Relaxed point defects in IrSnS (P21/c)

Each is one defect in a periodic cell, named by the atoms that it adds and removes. Nearby atoms may have rearranged, and its site needn't be the most stable one. Unless it was free, the lattice is the bulk crystal's, which may come from another functional.

S in place of one Sn atom (Ir24S25Sn23, charge -4), relaxed in r2SCAN:
72
Lattice="1.4889 0 11.692 8.6449 -6.1999 -5.7164 8.6449 6.1999 -5.7164" pbc="T T T"
S 15.889 -0.843 -10.404
Sn 14.17 0.801 -9.322
Ir 14.111 -0.07 -6.819
S 16.296 0.8 -6.65
Sn 12.989 2.269 -6.397
S 10.648 -2.173 -5.017
Sn 10.535 3.897 -4.941
S 7.29 -0.844 -4.683
S 13.501 -0.787 -4.646
Ir 9.536 -0.012 -4.572
Ir 15.692 0.068 -4.434
Ir 12.752 -2.955 -4.139
Ir 6.61 -3.038 -3.986
Ir 6.677 3.149 -3.96
S 8.846 2.196 -3.864
Ir 12.872 3.179 -3.889
S 8.749 -3.969 -3.834
Sn 5.543 0.805 -3.586
Sn 11.825 0.803 -3.487
Sn 9.405 -0.885 -2.062
Sn 9.375 5.37 -2.026
Sn 15.629 -0.851 -1.922
S 6.074 -2.317 -1.77
S 6.126 3.915 -1.788
Ir 8.234 -3.206 -1.678
S 12.372 -2.302 -1.743
S 12.351 3.919 -1.677
Ir 8.297 2.991 -1.629
Ir 5.47 -0.11 -1.089
Ir 11.716 -0.067 -0.985
Ir 17.993 -0.067 -0.914
S 7.649 0.783 -0.947
S 13.898 0.805 -0.852
Sn 10.65 -3.883 -0.653
Sn 4.439 2.257 -0.747
Sn 10.625 2.276 -0.579
Sn 8.095 -2.26 0.832
Sn 8.101 3.89 0.891
Sn 14.379 -2.308 1.042
S 4.85 -0.803 1.127
S 11.093 -0.817 1.187
Ir 0.773 0.064 1.188
Ir 7.008 0.095 1.247
Ir 13.295 0.076 1.357
Ir 10.396 -2.988 1.75
S 6.412 -3.908 1.942
Ir 10.482 3.186 1.917
S 12.668 2.295 2.026
S 6.256 2.375 2.007
S 12.584 -3.85 2.225
Sn 3.119 0.877 2.192
Sn 9.394 -5.345 2.286
Sn 9.368 0.823 2.315
Sn 6.978 -0.809 3.757
Sn 13.25 -0.82 3.865
S 9.98 -2.329 4.1
S 9.974 3.926 4.131
Ir 5.886 -3.18 4.158
Ir 12.145 3.022 4.234
Ir 5.963 3 4.354
Ir 12.236 -3.137 4.51
Ir 3.083 -0.058 4.711
Ir 9.331 -0.099 4.819
S 5.267 0.839 4.914
S 11.507 0.8 4.889
Sn 8.266 -3.893 5.182
Sn 8.274 2.259 5.222
Sn 5.763 -2.27 6.651
S 2.481 -0.796 6.925
Ir 4.661 0.072 7.089
Sn 4.589 -0.809 9.584
S 2.894 0.832 10.732

S in place of one Sn atom (Ir24S25Sn23, charge +1, atomic moments summing to 0.8 μB), loosely relaxed in r2SCAN:
72
Lattice="1.4889 0 11.692 8.6449 -6.1999 -5.7164 8.6449 6.1999 -5.7164" pbc="T T T"
S 15.916 -0.839 -10.39
Sn 14.187 0.812 -9.303
Ir 14.122 -0.085 -6.789
S 16.289 0.797 -6.673
Sn 12.99 2.275 -6.395
S 10.647 -2.224 -5.054
Sn 10.55 3.905 -4.953
S 7.304 -0.844 -4.675
S 13.549 -0.781 -4.606
Ir 9.545 -0.024 -4.608
Ir 15.713 0.089 -4.485
Ir 6.649 -3.026 -3.961
Ir 12.835 -2.959 -3.972
Ir 6.665 3.148 -3.982
S 8.849 2.197 -3.879
Ir 12.904 3.188 -3.876
S 8.763 -3.967 -3.819
Sn 5.557 0.795 -3.584
Sn 11.83 0.812 -3.485
Sn 9.389 -0.868 -2.066
Sn 9.373 5.358 -2.051
Sn 15.619 -0.816 -1.969
S 6.081 -2.301 -1.765
S 6.117 3.903 -1.788
Ir 8.255 -3.203 -1.652
S 12.332 -2.279 -1.665
Ir 8.274 2.978 -1.685
S 12.341 3.913 -1.681
Ir 5.462 -0.102 -1.065
Ir 11.718 -0.095 -0.968
S 7.637 0.782 -0.975
Ir 17.975 -0.094 -0.883
S 13.887 0.815 -0.88
Sn 4.387 2.27 -0.711
Sn 10.606 -3.919 -0.568
Sn 10.616 2.27 -0.587
Sn 8.167 3.926 0.832
Sn 8.164 -2.267 0.853
Sn 14.439 -2.272 0.947
S 4.867 -0.803 1.133
S 11.148 -0.797 1.239
Ir 0.777 0.089 1.163
Ir 7.038 0.101 1.234
Ir 13.319 0.095 1.317
S 6.437 -3.904 1.946
S 6.354 2.316 1.918
Ir 10.51 3.189 1.921
Ir 10.518 -2.999 1.971
S 12.692 2.3 2.023
S 12.679 -3.88 2.116
Sn 3.127 0.847 2.22
Sn 9.419 -5.377 2.326
Sn 9.395 0.833 2.311
Sn 6.962 -0.814 3.746
Sn 13.259 -0.788 3.841
Ir 5.869 -3.182 4.14
S 9.929 -2.282 4.124
Ir 5.831 3.029 4.115
S 9.952 3.91 4.117
Ir 12.123 3.011 4.219
Ir 12.162 -3.114 4.338
Ir 3.072 -0.079 4.747
Ir 9.327 -0.104 4.827
S 5.226 0.825 4.842
S 11.501 0.8 4.89
Sn 8.222 -3.928 5.218
Sn 8.208 2.27 5.192
Sn 5.784 -2.263 6.648
S 2.504 -0.804 6.941
Ir 4.672 0.104 7.056
Sn 4.586 -0.822 9.566
S 2.855 0.811 10.681

S in place of one Sn atom (Ir24S25Sn23, charge -1, atomic moments summing to 0.8 μB), relaxed in r2SCAN:
72
Lattice="1.4889 0 11.692 8.6449 -6.1999 -5.7164 8.6449 6.1999 -5.7164" pbc="T T T"
S 15.914 -0.84 -10.385
Sn 14.184 0.812 -9.303
Ir 14.12 -0.077 -6.793
S 16.291 0.794 -6.652
Sn 12.995 2.276 -6.388
S 10.593 -2.216 -5.096
Sn 10.55 3.907 -4.939
S 7.295 -0.846 -4.672
S 13.501 -0.798 -4.646
Ir 9.532 -0.021 -4.605
Ir 15.684 0.065 -4.459
Ir 12.688 -2.95 -4.178
Ir 6.643 -3.03 -3.96
Ir 6.7 3.154 -3.953
S 8.858 2.197 -3.862
Ir 12.899 3.185 -3.872
S 8.768 -3.963 -3.819
Sn 5.558 0.807 -3.587
Sn 11.823 0.803 -3.482
Sn 9.409 -0.876 -2.063
Sn 9.378 5.361 -2.03
Sn 15.617 -0.854 -1.932
S 6.088 -2.307 -1.757
S 6.113 3.906 -1.795
S 12.369 -2.31 -1.747
S 12.342 3.926 -1.676
Ir 8.259 -3.206 -1.647
Ir 8.28 2.98 -1.647
Ir 5.462 -0.107 -1.083
Ir 11.714 -0.076 -0.967
S 7.64 0.779 -0.955
Ir 17.974 -0.089 -0.884
S 13.883 0.811 -0.866
Sn 4.373 2.254 -0.782
Sn 10.659 -3.872 -0.605
Sn 10.615 2.275 -0.57
Sn 8.155 -2.264 0.855
Sn 8.093 3.874 0.884
Sn 14.437 -2.26 1.004
S 4.859 -0.799 1.129
S 11.137 -0.79 1.232
Ir 0.775 0.085 1.169
Ir 7.023 0.092 1.245
Ir 13.316 0.1 1.346
Ir 10.502 -3.001 1.945
Ir 10.49 3.191 1.937
S 6.426 -3.912 1.957
S 12.675 2.307 2.026
S 6.219 2.366 1.988
S 12.669 -3.885 2.129
Sn 3.122 0.866 2.204
Sn 9.399 -5.38 2.314
Sn 9.366 0.838 2.323
Sn 6.956 -0.795 3.762
Sn 13.252 -0.794 3.848
Ir 5.864 -3.176 4.147
S 9.9 -2.297 4.107
S 9.971 3.914 4.141
Ir 12.138 3.019 4.232
Ir 12.124 -3.116 4.319
Ir 5.956 3.001 4.334
Ir 3.084 -0.057 4.736
Ir 9.341 -0.116 4.831
S 5.267 0.845 4.907
S 11.506 0.804 4.896
Sn 8.21 -3.935 5.219
Sn 8.269 2.255 5.22
Sn 5.773 -2.269 6.658
S 2.488 -0.8 6.939
Ir 4.662 0.087 7.078
Sn 4.587 -0.818 9.577
S 2.85 0.816 10.684

S in place of one Sn atom (Ir24S25Sn23, charge -3, atomic moments summing to 0.8 μB), relaxed in r2SCAN:
72
Lattice="1.4889 0 11.692 8.6449 -6.1999 -5.7164 8.6449 6.1999 -5.7164" pbc="T T T"
S 15.899 -0.842 -10.398
Sn 14.171 0.803 -9.317
Ir 14.118 -0.069 -6.8
S 16.294 0.798 -6.657
Sn 12.988 2.273 -6.393
S 10.626 -2.183 -5.022
Sn 10.538 3.902 -4.944
S 7.289 -0.845 -4.682
S 13.503 -0.794 -4.644
Ir 9.53 -0.012 -4.58
Ir 15.684 0.063 -4.454
Ir 12.731 -2.944 -4.138
Ir 6.619 -3.036 -3.982
S 8.847 2.2 -3.864
Ir 6.685 3.151 -3.947
Ir 12.877 3.179 -3.878
S 8.76 -3.966 -3.835
Sn 5.54 0.807 -3.582
Sn 11.82 0.803 -3.484
Sn 9.404 -0.886 -2.06
Sn 9.38 5.365 -2.03
Sn 15.63 -0.849 -1.922
S 6.075 -2.314 -1.767
S 6.125 3.912 -1.784
Ir 8.23 -3.21 -1.684
S 12.378 -2.303 -1.743
S 12.351 3.918 -1.672
Ir 8.293 2.987 -1.637
Ir 5.469 -0.111 -1.082
Ir 11.717 -0.07 -0.982
S 7.646 0.78 -0.95
Ir 17.993 -0.068 -0.903
S 13.894 0.803 -0.856
Sn 10.651 -3.884 -0.656
Sn 4.436 2.255 -0.744
Sn 10.622 2.274 -0.574
Sn 8.095 -2.258 0.829
Sn 8.102 3.882 0.89
Sn 14.38 -2.311 1.044
S 4.85 -0.802 1.132
S 11.093 -0.82 1.187
Ir 0.77 0.068 1.178
Ir 7.007 0.097 1.245
Ir 13.297 0.076 1.357
Ir 10.393 -2.989 1.746
S 6.407 -3.911 1.939
Ir 10.49 3.187 1.931
S 12.67 2.294 2.021
S 6.245 2.375 2.008
S 12.583 -3.849 2.223
Sn 3.12 0.877 2.197
Sn 9.393 -5.348 2.286
Sn 9.369 0.821 2.316
Sn 6.981 -0.808 3.755
Sn 13.251 -0.82 3.864
Ir 5.877 -3.181 4.144
S 9.982 -2.326 4.091
S 9.976 3.927 4.133
Ir 12.14 3.022 4.226
Ir 5.969 3.002 4.354
Ir 12.233 -3.134 4.507
Ir 3.089 -0.06 4.711
Ir 9.342 -0.101 4.828
S 5.274 0.84 4.913
S 11.505 0.803 4.897
Sn 8.266 -3.89 5.181
Sn 8.276 2.259 5.228
Sn 5.768 -2.269 6.649
S 2.486 -0.794 6.927
Ir 4.66 0.076 7.077
Sn 4.589 -0.806 9.577
S 2.892 0.834 10.725

S in place of one Ir atom (Ir23S25Sn24, charge +1), relaxed in r2SCAN:
72
Lattice="1.4889 0 11.692 8.6449 -6.1999 -5.7164 8.6449 6.1999 -5.7164" pbc="T T T"
Sn 14.191 0.837 -9.326
Ir 14.116 -0.099 -6.804
S 16.263 0.826 -6.723
Sn 13.037 2.272 -6.423
Sn 10.517 -2.282 -4.97
Sn 10.635 3.65 -4.935
S 7.271 -0.784 -4.665
S 13.54 -0.815 -4.615
Ir 9.443 0.108 -4.579
Ir 15.713 0.085 -4.495
Ir 6.648 -2.973 -3.967
Ir 6.606 3.192 -3.987
Ir 12.903 -2.994 -3.908
S 8.78 2.291 -3.852
Ir 12.945 3.148 -3.864
S 8.827 -3.8 -3.811
Sn 5.523 0.835 -3.564
Sn 11.813 0.787 -3.492
Sn 9.348 -0.791 -2.056
Sn 15.586 -0.817 -1.999
Sn 9.392 5.327 -1.859
S 6.07 -2.259 -1.766
S 6.058 3.9 -1.789
Ir 8.237 -3.135 -1.656
S 12.336 -2.275 -1.701
Ir 8.24 3.015 -1.657
S 12.368 3.893 -1.653
Ir 5.424 -0.079 -1.048
Ir 11.707 -0.082 -0.981
S 7.599 0.822 -0.964
Ir 17.929 -0.085 -0.918
S 13.891 0.819 -0.868
Sn 4.295 2.275 -0.696
Sn 10.598 -3.897 -0.604
Sn 10.602 2.268 -0.572
Sn 8.169 -2.253 0.852
Sn 14.405 -2.243 0.911
Sn 8.159 3.911 0.871
S 4.921 -0.842 1.147
S 17.201 -0.824 1.14
S 11.135 -0.786 1.215
Ir 7.06 0.104 1.237
Ir 13.294 0.119 1.316
S 1.308 -0.302 1.476
Ir 10.513 -2.982 1.898
S 6.437 2.3 1.938
Ir 10.514 3.199 1.946
S 6.468 -3.916 1.953
S 12.693 -3.882 1.992
S 12.685 2.307 2.022
Sn 9.423 -5.343 2.276
Sn 3.37 0.815 2.341
Sn 9.409 0.832 2.316
Sn 6.991 -0.828 3.749
Sn 13.241 -0.812 3.815
Ir 5.888 -3.19 4.146
S 9.953 -2.272 4.109
Ir 5.865 3.025 4.123
S 9.948 3.912 4.131
Ir 12.107 -3.167 4.167
Ir 12.128 3.022 4.225
Ir 3.084 -0.079 4.778
Ir 9.329 -0.078 4.825
S 5.27 0.823 4.859
S 11.498 0.804 4.912
Sn 8.239 -3.904 5.229
Sn 8.205 2.271 5.207
Sn 5.789 -2.261 6.659
S 2.526 -0.799 6.972
Ir 4.682 0.097 7.029
Sn 4.551 -0.794 9.556
S 2.729 0.833 10.377

S in place of one Ir atom (Ir23S25Sn24, charge +3), relaxed in r2SCAN:
72
Lattice="1.4889 0 11.692 8.6449 -6.1999 -5.7164 8.6449 6.1999 -5.7164" pbc="T T T"
Sn 14.164 0.867 -9.301
Ir 14.124 -0.092 -6.793
S 16.268 0.832 -6.723
Sn 13.042 2.277 -6.414
Sn 10.522 -2.288 -4.959
Sn 10.649 3.658 -4.944
S 7.283 -0.778 -4.666
S 13.547 -0.818 -4.612
Ir 9.45 0.096 -4.581
Ir 15.729 0.083 -4.496
Ir 6.657 -2.954 -3.957
Ir 6.677 3.232 -3.964
Ir 12.904 -2.991 -3.901
Ir 12.951 3.153 -3.863
S 8.833 -3.799 -3.798
S 8.82 2.265 -3.847
Sn 5.527 0.83 -3.569
Sn 11.825 0.789 -3.495
Sn 9.354 -0.792 -2.049
Sn 15.577 -0.82 -2.007
Sn 9.391 5.328 -1.87
S 6.069 -2.254 -1.762
S 6.059 3.906 -1.78
Ir 8.233 -3.133 -1.651
S 12.337 -2.273 -1.704
Ir 8.227 3.002 -1.675
S 12.369 3.895 -1.654
Ir 5.424 -0.066 -1.051
Ir 11.712 -0.081 -0.982
Ir 17.928 -0.098 -0.858
S 7.605 0.817 -0.944
S 13.889 0.823 -0.863
Sn 4.285 2.274 -0.69
Sn 10.606 -3.89 -0.612
Sn 10.607 2.271 -0.574
Sn 8.172 -2.245 0.854
Sn 14.38 -2.246 0.906
Sn 8.163 3.904 0.871
S 17.048 -0.862 1.083
S 4.917 -0.84 1.146
S 11.133 -0.78 1.206
Ir 7.052 0.109 1.236
Ir 13.296 0.121 1.319
S 1.271 -0.306 1.426
Ir 10.535 -2.964 1.895
S 6.433 2.301 1.939
Ir 10.515 3.204 1.949
S 6.476 -3.911 1.958
S 12.704 -3.889 2.009
S 12.687 2.31 2.023
Sn 9.434 -5.325 2.24
Sn 3.354 0.814 2.333
Sn 9.407 0.835 2.318
Sn 6.989 -0.827 3.752
Sn 13.244 -0.816 3.836
Ir 5.887 -3.194 4.145
S 9.952 -2.27 4.109
Ir 5.869 3.017 4.132
S 9.956 3.892 4.149
Ir 12.093 -3.182 4.169
Ir 12.13 3.008 4.223
Ir 3.084 -0.08 4.773
Ir 9.331 -0.086 4.828
S 5.265 0.822 4.856
S 11.503 0.795 4.914
Sn 8.239 -3.894 5.237
Sn 8.215 2.26 5.211
Sn 5.789 -2.26 6.654
S 2.529 -0.796 6.968
Ir 4.688 0.1 7.031
Sn 4.562 -0.816 9.553
S 2.698 0.827 10.307

S in place of one Ir atom (Ir23S25Sn24, charge -1), relaxed in r2SCAN:
72
Lattice="1.4889 0 11.692 8.6449 -6.1999 -5.7164 8.6449 6.1999 -5.7164" pbc="T T T"
S 15.834 -0.805 -10.401
Sn 14.226 0.802 -9.34
Ir 14.094 -0.09 -6.804
S 16.252 0.825 -6.714
Sn 13.019 2.278 -6.431
Sn 10.52 -2.272 -4.972
Sn 10.611 3.662 -4.931
S 7.263 -0.787 -4.667
S 13.534 -0.814 -4.602
Ir 9.437 0.111 -4.572
Ir 15.691 0.093 -4.508
Ir 6.64 -2.979 -3.972
Ir 6.589 3.165 -3.958
Ir 12.891 -3.002 -3.901
Ir 12.927 3.151 -3.876
S 8.823 -3.793 -3.817
S 8.762 2.289 -3.841
Sn 5.503 0.824 -3.562
Sn 11.808 0.789 -3.49
Sn 9.339 -0.791 -2.052
Sn 15.583 -0.811 -1.973
Sn 9.361 5.328 -1.87
S 6.061 -2.26 -1.769
S 6.044 3.901 -1.773
Ir 8.231 -3.135 -1.655
S 12.322 -2.277 -1.69
S 12.358 3.896 -1.654
Ir 8.231 3.008 -1.634
Ir 5.425 -0.085 -1.049
Ir 11.685 -0.078 -0.983
Ir 17.888 -0.092 -1.021
S 7.596 0.818 -0.956
S 13.873 0.819 -0.882
Sn 4.287 2.273 -0.69
Sn 10.586 -3.909 -0.592
Sn 10.592 2.272 -0.573
Sn 8.165 -2.266 0.86
Sn 14.431 -2.231 0.916
Sn 8.151 3.926 0.88
S 4.912 -0.844 1.142
S 11.139 -0.782 1.225
Ir 7.062 0.095 1.246
Ir 13.3 0.126 1.314
S 1.283 -0.286 1.487
Ir 10.508 -2.985 1.9
S 6.431 2.298 1.947
Ir 10.509 3.191 1.934
S 6.458 -3.92 1.956
S 12.69 -3.871 2.002
S 12.684 2.314 2.029
Sn 9.423 -5.348 2.307
Sn 3.353 0.812 2.326
Sn 9.406 0.832 2.321
Sn 6.987 -0.826 3.759
Sn 13.239 -0.798 3.808
S 9.957 -2.275 4.115
Ir 5.847 3.027 4.125
S 9.915 3.953 4.107
Ir 5.88 -3.182 4.151
Ir 12.128 -3.133 4.171
Ir 12.115 3.04 4.234
Ir 3.073 -0.083 4.769
Ir 9.32 -0.067 4.833
S 5.258 0.818 4.865
S 11.486 0.819 4.913
Sn 8.234 -3.944 5.219
Sn 8.199 2.301 5.214
Sn 5.782 -2.261 6.664
S 2.508 -0.802 6.959
Ir 4.668 0.095 7.036
Sn 4.507 -0.751 9.587
S 2.839 0.846 10.586

S in place of one Ir atom (Ir23S25Sn24, charge +2, atomic moments summing to 0.8 μB), relaxed in r2SCAN:
72
Lattice="1.4889 0 11.692 8.6449 -6.1999 -5.7164 8.6449 6.1999 -5.7164" pbc="T T T"
Sn 14.176 0.853 -9.313
Ir 14.119 -0.094 -6.797
S 16.265 0.832 -6.722
Sn 13.04 2.278 -6.419
Sn 10.518 -2.287 -4.967
Sn 10.641 3.655 -4.938
S 7.277 -0.782 -4.665
S 13.545 -0.818 -4.613
Ir 9.448 0.101 -4.578
Ir 15.724 0.083 -4.495
Ir 6.651 -2.964 -3.96
Ir 6.644 3.207 -3.973
Ir 12.904 -2.994 -3.905
Ir 12.948 3.152 -3.864
S 8.828 -3.799 -3.804
S 8.803 2.276 -3.848
Sn 5.521 0.83 -3.57
Sn 11.821 0.788 -3.493
Sn 9.351 -0.79 -2.052
Sn 15.582 -0.82 -2.001
Sn 9.391 5.33 -1.861
S 6.072 -2.253 -1.762
S 6.064 3.905 -1.784
Ir 8.237 -3.132 -1.652
S 12.337 -2.274 -1.703
Ir 8.238 3.01 -1.665
S 12.37 3.893 -1.653
Ir 5.424 -0.068 -1.051
Ir 11.711 -0.081 -0.981
S 7.602 0.823 -0.956
Ir 17.931 -0.09 -0.892
S 13.891 0.82 -0.867
Sn 4.29 2.28 -0.696
Sn 10.602 -3.894 -0.609
Sn 10.607 2.269 -0.571
Sn 8.169 -2.25 0.854
Sn 14.396 -2.245 0.911
Sn 8.161 3.904 0.872
S 4.918 -0.84 1.145
S 17.113 -0.845 1.104
S 11.134 -0.784 1.21
Ir 7.056 0.107 1.234
Ir 13.295 0.121 1.318
S 1.281 -0.306 1.452
Ir 10.523 -2.972 1.896
S 6.434 2.299 1.94
Ir 10.515 3.201 1.949
S 6.471 -3.915 1.955
S 12.698 -3.884 1.997
S 12.686 2.308 2.024
Sn 9.429 -5.332 2.257
Sn 3.358 0.813 2.336
Sn 9.408 0.833 2.318
Sn 6.989 -0.826 3.75
Sn 13.243 -0.816 3.823
Ir 5.889 -3.192 4.145
S 9.952 -2.27 4.108
Ir 5.866 3.021 4.127
S 9.952 3.902 4.142
Ir 12.098 -3.175 4.165
Ir 12.128 3.012 4.226
Ir 3.085 -0.08 4.776
Ir 9.331 -0.083 4.828
S 5.267 0.824 4.859
S 11.502 0.796 4.914
Sn 8.24 -3.897 5.233
Sn 8.209 2.265 5.209
Sn 5.788 -2.261 6.656
S 2.526 -0.798 6.971
Ir 4.683 0.1 7.03
Sn 4.556 -0.809 9.554
S 2.717 0.83 10.338

S in place of one Sn atom (Ir64S65Sn63, charge +2), relaxed in r2SCAN:
192
Lattice="8.6449 12.3999 -5.7164 -8.6449 12.3999 5.7164 16.3934 0 6.0619" pbc="T T T"
S 7.273 11.588 -4.675
Ir 9.431 12.543 -4.562
Ir 6.656 9.394 -3.968
Ir 6.683 15.579 -3.979
S 8.767 14.635 -3.824
Sn 5.529 13.217 -3.574
Sn 11.795 13.226 -3.486
Sn 9.367 11.578 -2.045
Sn 15.616 11.581 -1.974
S 6.094 10.114 -1.768
S 6.101 16.305 -1.767
Ir 8.263 9.215 -1.67
S 12.349 10.107 -1.675
Ir 8.281 15.4 -1.679
Ir 5.473 6.122 -1.07
Ir 5.461 12.314 -1.059
Ir 5.462 18.501 -1.06
S 7.641 7.013 -0.968
Ir 11.716 12.31 -0.975
S 7.635 19.385 -0.966
Ir 17.965 12.315 -0.892
S 7.631 13.206 -0.947
S 13.875 13.215 -0.887
S 20.135 13.209 -0.795
Sn 4.359 8.483 -0.68
Sn 4.349 14.677 -0.674
Sn 4.349 20.868 -0.672
Sn 10.611 8.475 -0.585
Sn 10.615 14.67 -0.57
Sn 16.847 14.68 -0.513
S 1.951 3.937 0.691
Sn 8.17 3.929 0.838
Sn 1.918 10.095 0.763
Sn 8.176 10.123 0.85
Sn 1.915 16.317 0.762
Sn 1.905 22.53 0.771
Sn 14.433 10.124 0.934
Sn 8.175 16.318 0.862
Sn 14.43 16.325 0.94
S -1.368 5.368 1.029
Sn 20.69 10.125 1.02
S -1.35 11.558 1.045
S -1.357 17.784 1.048
S 4.899 5.413 1.106
Ir 0.888 6.135 1.112
S 4.899 11.584 1.14
Ir 0.812 12.467 1.148
S 4.896 17.787 1.14
Ir 0.81 18.685 1.147
S 11.153 5.388 1.223
Ir 7.064 6.288 1.231
S 11.155 11.592 1.229
Ir 7.068 12.486 1.24
S 11.154 17.793 1.24
Ir 7.066 18.684 1.235
Ir 13.328 6.287 1.327
S 17.41 11.592 1.308
Ir 13.323 12.492 1.319
Ir 13.321 18.689 1.321
Ir 19.578 12.489 1.405
Ir -1.97 9.341 1.749
Ir 4.16 3.227 1.752
S 0.204 8.374 1.842
Ir 4.267 9.38 1.842
S 0.185 14.675 1.85
Ir -1.984 15.576 1.752
Ir 4.268 15.583 1.845
Ir 4.26 21.79 1.84
S 6.348 2.316 1.914
Ir 10.514 3.184 1.928
S 6.442 8.492 1.942
Ir 10.524 9.389 1.933
S 6.436 14.687 1.943
Ir 10.522 15.587 1.942
S 0.179 20.889 1.85
S 6.433 20.893 1.932
Ir 10.52 21.789 1.93
S 12.692 8.49 2.026
Ir 16.786 9.388 2.014
S 12.692 14.691 2.034
Ir 16.778 15.587 2.003
S 12.694 20.891 2.031
Sn -3.104 7.006 2.146
S 18.956 8.489 2.107
Sn -3.08 13.205 2.129
S 18.95 14.689 2.11
Sn -3.089 19.424 2.128
Sn 3.182 7.01 2.231
Sn 3.159 13.216 2.228
Sn 3.159 19.422 2.23
Sn 9.417 7.023 2.314
Sn 9.418 13.222 2.333
Sn 9.412 19.426 2.324
Sn 15.676 7.029 2.397
Sn 15.675 13.223 2.401
Sn 15.676 19.423 2.403
Sn 0.744 5.357 3.682
Sn 6.974 5.384 3.747
Sn 0.732 11.553 3.659
Sn 0.732 17.772 3.66
Sn 13.224 5.377 3.835
Sn 6.987 11.579 3.759
Sn 13.239 11.581 3.839
Sn 6.983 17.78 3.755
Sn 13.241 17.777 3.842
Sn 19.521 5.405 3.933
S -2.534 10.088 3.944
Sn 19.497 11.572 3.922
S -2.54 16.311 3.943
Sn 19.498 17.772 3.926
Ir -0.368 9.175 4.037
S 3.708 10.108 4.043
Ir -0.377 15.406 4.046
S 3.709 16.308 4.04
Ir 5.825 3.031 4.098
S 3.693 3.922 4.071
S 9.951 3.91 4.123
Ir 5.878 9.214 4.139
S 9.964 10.116 4.132
Ir 5.885 15.412 4.145
S 9.964 16.31 4.142
Ir 5.874 21.615 4.132
S 9.958 22.514 4.126
Ir 12.122 3.012 4.223
S 16.175 3.923 4.206
Ir 12.133 9.217 4.225
S 16.224 10.107 4.208
Ir 12.132 15.413 4.236
S 16.224 16.308 4.208
Ir 12.129 21.614 4.224
Ir 18.393 9.201 4.308
Ir 18.391 15.409 4.305
Ir -3.173 12.296 4.643
Ir 3.077 12.309 4.745
Ir 3.079 18.51 4.747
Ir 3.074 6.111 4.752
Ir 9.33 6.113 4.828
S 5.246 7.016 4.845
S -1.006 13.2 4.751
S 5.245 13.208 4.843
Ir 9.332 18.511 4.841
S 5.244 19.412 4.84
Ir 15.591 6.098 4.915
S 11.499 7.013 4.93
Ir 9.337 12.318 4.854
Ir 15.594 12.305 4.914
Ir 15.595 18.51 4.914
S 11.5 19.41 4.927
S 17.757 6.995 4.99
S 11.502 13.215 4.952
S 17.763 13.201 5.011
Sn -4.259 14.666 5.01
S 17.764 19.407 5.013
Sn 1.976 8.474 5.139
Sn 1.97 14.674 5.128
Sn 8.229 8.479 5.221
Sn 8.232 14.683 5.245
Sn 8.223 20.878 5.215
Sn 14.471 2.271 5.29
Sn 14.487 8.473 5.29
Sn 14.489 14.673 5.3
Sn 14.483 20.873 5.297
Sn -0.472 10.131 6.557
Sn 12.04 3.919 6.734
Sn 5.789 10.126 6.655
Sn 12.062 10.126 6.743
Sn 5.789 16.322 6.651
S -3.767 11.59 6.843
Sn 12.058 16.325 6.753
S 2.505 11.595 6.942
Ir -1.608 12.498 6.945
S 8.768 5.393 7.025
S 8.77 11.591 7.043
Ir 4.677 12.491 7.041
S 8.776 17.795 7.045
Ir 10.939 6.286 7.127
Ir 10.944 18.685 7.128
Ir 10.939 12.495 7.158
Ir 8.14 9.387 7.736
S 4.044 14.691 7.744
S 10.313 8.492 7.834
Ir 8.145 15.594 7.794
S 10.299 14.71 7.933
Sn 0.75 13.226 8.024
Sn 7.029 13.22 8.122
Sn 4.59 11.577 9.551
Sn 10.868 11.563 9.652
S 7.574 10.11 9.93
Ir 9.746 9.215 10.034
Ir 9.755 15.472 10.173
Ir 6.946 12.313 10.634
S 9.116 13.198 10.744
